Relaxed structures from a DFT study of interstitial F in amorphous In-Ga-Zn oxide (In:Ga:Zn = 3:1:1)

They can include metastable forms and reference structures, such as a clean host or a free molecule. Learned potentials proposed many of the starting structures, and made any amorphous part.

A periodic cell (FGa14In42O98Zn14, charge -1), relaxed in r2SCAN:
169
Lattice="12.9117 0 0 0 12.9117 0 0 0 12.9117" pbc="T T T"
O 7.872 2.833 0.048
O 2.4 5.439 0.016
O 12.276 5.887 0.224
O 10.579 3.007 0.251
O 0.588 3.363 0.292
O 10.083 7.929 0.318
O 2.123 8.263 0.493
In 12.109 1.728 0.72
O 8.974 5.609 0.824
O 8.012 12.453 0.802
O 10.904 12.729 0.753
O 4.862 8.791 0.851
In 6.078 11.296 0.873
Zn 8.556 9.038 1.016
In 3.665 6.878 1.105
O 3.833 11.473 1.177
O 0.841 0.492 1.261
O 12.048 9.547 1.309
In 3.922 0.767 1.465
In 7.039 1.496 1.474
In 0.873 5.157 1.499
Ga 7.151 6.037 1.487
In 12.752 11.565 1.502
O 3.045 2.755 1.699
In 9.234 3.699 1.724
In 10.933 6.444 1.683
O 5.325 5.829 1.875
Zn 0.844 8.597 1.899
O 5.76 0.106 2.309
O 7.413 7.726 2.408
O 9.279 10.218 2.388
In 9.52 12.428 2.407
O 8.95 1.685 2.579
O 5.916 2.97 2.567
O 10.869 4.58 2.624
O 0.159 6.95 2.694
O 2.794 5.827 2.811
In 4.162 4.144 2.872
O 7.84 4.887 2.931
In 5.537 8.694 2.883
O 1.104 10.397 2.881
O 6.431 10.545 2.948
Zn 2.979 11.092 2.948
In 1.53 2.031 3.119
Zn 10.973 9.625 3.077
O 12.239 1.794 3.166
O 11.399 11.711 3.238
O 2.898 0.193 3.273
O 0.83 4.101 3.381
O 10.174 7.443 3.38
O 3.602 9.259 3.361
Zn 8.093 10.231 3.944
Ga 6.721 3.894 4.02
Zn 6.221 12.287 4.003
In 11.802 3.701 4.193
In 1.342 6.072 4.343
In 8.308 7.17 4.261
O 8.27 12.196 4.309
Zn 9.16 2.099 4.449
O 3.228 2.784 4.497
In 12.167 0.131 4.617
O 11.803 9.025 4.741
O 5.176 4.632 4.776
O 7.297 2.388 4.948
Ga 11.291 7.292 4.875
In 0.714 9.941 4.919
O 5.622 8.216 5.029
O 1.125 0.959 5.146
O 12.204 5.755 5.117
In 3.335 0.777 5.306
O 9.961 3.631 5.366
O 1.72 7.92 5.411
In 3.659 8.841 5.401
O 8.216 9.024 5.425
O 5.048 12.545 5.446
O 10.421 0.933 5.487
O 7.542 5.709 5.451
O 2.543 10.674 5.609
Zn 5.697 6.348 5.757
O 12.707 11.529 5.988
O 12.428 3.069 6.223
In 3.541 4.011 6.239
O 10.002 7.184 6.228
In 9.143 12.409 6.231
O 1.67 5.085 6.315
O 3.935 6.22 6.633
Ga 0.824 1.931 6.695
Ga 7.027 2.148 6.715
In 9.067 5.081 6.707
Zn 6.598 9.05 6.835
Ga 9.574 8.897 6.93
O 10.048 10.734 6.871
Zn 10.566 2.457 7.013
O 2.608 2.131 7.101
In 12.62 5.051 7.07
O 7.581 0.374 7.263
O 5.332 1.752 7.294
In 2.15 7.083 7.45
Ga 2.492 10.69 7.473
In 5.426 12.46 7.504
O 7.993 3.388 7.607
O 6.074 7.255 7.649
O 3.361 9.02 7.605
O 0.111 6.933 7.844
In 11.948 10.929 7.821
O 3.267 12.325 7.766
O 10.837 4.385 7.888
O 5.886 10.491 7.932
O 4.578 4.173 8.112
O 8.253 9.046 8.212
O 0.285 1.2 8.318
O 10.058 1.115 8.356
Ga 4.799 6.011 8.432
O 0.965 10.249 8.392
O 10.998 8.992 8.546
O 8.738 5.769 8.672
In 2.24 0.87 8.937
Ga 5.054 2.607 8.933
In 7.409 7.361 9.244
Zn 7.425 4.267 9.32
O 3.307 6.822 9.27
In 8.088 0.724 9.37
Zn 4.035 8.699 9.485
Ga 10.183 4.722 9.59
O 5.976 12.778 9.604
In 12.157 7.48 9.66
O 11.863 11.767 9.719
In 11.617 1.053 9.835
O 6.117 5.675 9.809
O 3.807 1.761 9.923
O 6.683 2.486 9.909
In 9.572 9.79 9.906
In 6.388 10.732 10.047
O 8.373 11.55 10.2
O 5.846 8.724 10.345
O 11.216 3.277 10.453
O 0.674 6.144 10.5
In 0.781 10.624 10.497
O 2.129 12.392 10.51
O 10.878 6.098 10.608
F 1.509 3.441 10.691
O 8.663 8.078 10.72
O 2.593 9.253 10.782
O 8.794 4.339 10.867
O 9.401 1.104 11.037
In 4.418 0.174 11.173
O 12.507 8.92 11.156
In 2.262 7.078 11.351
In 12.621 4.534 11.536
O 12.692 0.977 11.639
Zn 5.373 5.529 11.614
O 4.978 11.123 11.705
Ga 9.443 2.83 11.755
O 10.207 10.368 11.845
Zn 6.204 2.684 11.869
O 4.688 3.816 11.947
In 9.114 6.445 11.862
O 4.319 7.11 11.926
Ga 1.336 0.141 12.204
Ga 5.953 8.303 12.247
In 9.422 12.225 12.165
O 2.913 1.096 12.48
In 2.715 3.3 12.463
O 6.906 6.665 12.545
Ga 11.345 9.129 12.571
O 1.118 11.176 12.606
In 3.162 10.033 12.711
O 5.593 1.005 12.752
O 7.157 9.706 12.802

A periodic cell (FGa14In42O98Zn14, charge -1), relaxed in HSE06:
169
Lattice="12.9117 0 0 0 12.9117 0 0 0 12.9117" pbc="T T T"
O 2.385 5.447 0.044
O 7.848 2.841 0.053
O 12.235 5.855 0.238
O 10.549 2.97 0.252
O 0.578 3.371 0.28
O 10.089 7.933 0.324
O 2.136 8.271 0.501
In 12.109 1.73 0.667
O 10.903 12.724 0.731
O 8.971 5.611 0.836
O 8.02 12.446 0.788
O 4.857 8.755 0.873
In 6.077 11.293 0.871
Zn 8.554 9.024 1.04
In 3.664 6.866 1.11
O 3.837 11.472 1.159
O 0.814 0.508 1.251
O 12.054 9.575 1.291
In 3.939 0.791 1.457
In 7.042 1.48 1.453
In 0.851 5.163 1.493
Ga 7.134 6.012 1.508
In 12.752 11.584 1.494
O 3.023 2.76 1.698
In 9.235 3.69 1.722
In 10.911 6.431 1.694
O 5.303 5.77 1.838
Zn 0.838 8.608 1.892
O 5.766 0.086 2.278
O 9.285 10.224 2.396
In 9.525 12.435 2.384
O 7.383 7.693 2.451
O 8.938 1.673 2.573
O 5.833 2.878 2.563
O 10.845 4.575 2.642
O 0.164 6.948 2.678
O 2.807 5.846 2.835
In 4.136 4.149 2.867
O 7.79 4.783 2.888
In 5.529 8.713 2.897
O 1.093 10.417 2.885
O 6.426 10.548 2.949
Zn 2.971 11.109 2.922
In 1.51 2.044 3.101
Zn 10.995 9.655 3.059
O 2.901 0.225 3.245
O 12.247 1.805 3.198
O 11.399 11.748 3.224
O 0.817 4.119 3.36
O 10.167 7.437 3.384
O 3.613 9.297 3.38
Zn 8.089 10.256 3.936
Ga 6.676 3.797 3.969
Zn 6.211 12.304 3.995
In 11.807 3.711 4.196
In 1.338 6.08 4.333
In 8.317 7.242 4.3
O 8.268 12.208 4.3
Zn 9.172 2.09 4.449
O 3.201 2.82 4.486
In 12.165 0.142 4.626
O 11.836 9.025 4.698
O 5.196 4.602 4.766
O 7.305 2.356 4.946
Ga 11.294 7.31 4.867
In 0.715 9.964 4.92
O 5.594 8.211 5.034
O 1.131 0.951 5.141
O 12.208 5.774 5.114
In 3.346 0.825 5.257
O 9.975 3.623 5.372
O 7.58 5.767 5.448
O 1.728 7.91 5.413
In 3.643 8.844 5.398
O 8.205 9.068 5.44
O 5.032 12.581 5.441
O 10.418 0.916 5.504
O 2.525 10.657 5.64
Zn 5.71 6.331 5.744
O 12.674 11.523 5.988
O 12.452 3.081 6.226
In 3.542 4.02 6.235
O 10.017 7.23 6.224
In 9.139 12.386 6.204
O 1.671 5.089 6.302
O 3.948 6.185 6.634
Ga 0.853 1.941 6.681
Ga 7.047 2.132 6.716
In 9.061 5.074 6.701
Zn 6.583 9.034 6.851
O 10.046 10.743 6.897
Zn 10.581 2.468 7.019
Ga 9.573 8.913 6.95
O 2.645 2.098 7.063
In 12.622 5.066 7.056
O 7.619 0.369 7.27
O 5.364 1.732 7.303
In 2.167 7.063 7.44
Ga 2.496 10.658 7.499
In 5.422 12.462 7.5
O 7.987 3.397 7.585
O 3.364 8.993 7.607
O 6.066 7.242 7.663
In 11.949 10.932 7.838
O 3.296 12.265 7.829
O 10.844 4.416 7.877
O 0.144 6.909 7.882
O 5.906 10.508 7.923
O 4.577 4.15 8.105
O 8.252 9.018 8.227
O 0.333 1.237 8.317
O 10.081 1.168 8.403
Ga 4.798 5.986 8.433
O 0.961 10.245 8.407
O 10.992 9.011 8.576
O 8.736 5.757 8.663
In 2.265 0.834 8.918
Ga 5.063 2.591 8.927
In 7.404 7.333 9.244
Zn 7.44 4.256 9.317
O 3.308 6.8 9.263
In 8.099 0.706 9.371
Zn 4.034 8.666 9.503
Ga 10.204 4.732 9.59
O 5.988 12.777 9.598
In 12.167 7.497 9.669
O 11.921 11.812 9.703
In 11.663 1.084 9.817
O 6.116 5.659 9.808
O 3.817 1.731 9.903
O 6.687 2.484 9.904
In 9.531 9.751 9.921
In 6.373 10.737 10.033
O 8.364 11.528 10.198
O 11.259 3.31 10.448
O 5.847 8.735 10.361
In 0.785 10.639 10.503
O 2.135 12.396 10.517
O 10.863 6.133 10.592
O 0.665 6.185 10.554
F 1.539 3.491 10.701
O 8.628 8.049 10.733
O 2.597 9.253 10.799
O 8.817 4.335 10.865
O 9.361 1.1 11.051
In 4.42 0.172 11.174
O 12.504 8.943 11.155
In 2.265 7.091 11.372
In 12.633 4.551 11.534
O 12.71 0.988 11.623
Zn 5.369 5.531 11.617
O 4.992 11.134 11.704
Ga 9.403 2.819 11.765
O 10.199 10.366 11.825
Zn 6.181 2.684 11.859
O 4.668 3.819 11.944
In 9.12 6.44 11.877
O 4.309 7.108 11.929
Ga 1.349 0.147 12.199
In 9.422 12.22 12.152
Ga 5.957 8.293 12.263
O 2.919 1.103 12.485
In 2.71 3.312 12.478
O 6.9 6.657 12.568
Ga 11.339 9.14 12.565
O 1.122 11.191 12.606
O 5.586 1.008 12.746
In 3.165 10.031 12.713
O 7.141 9.69 12.846
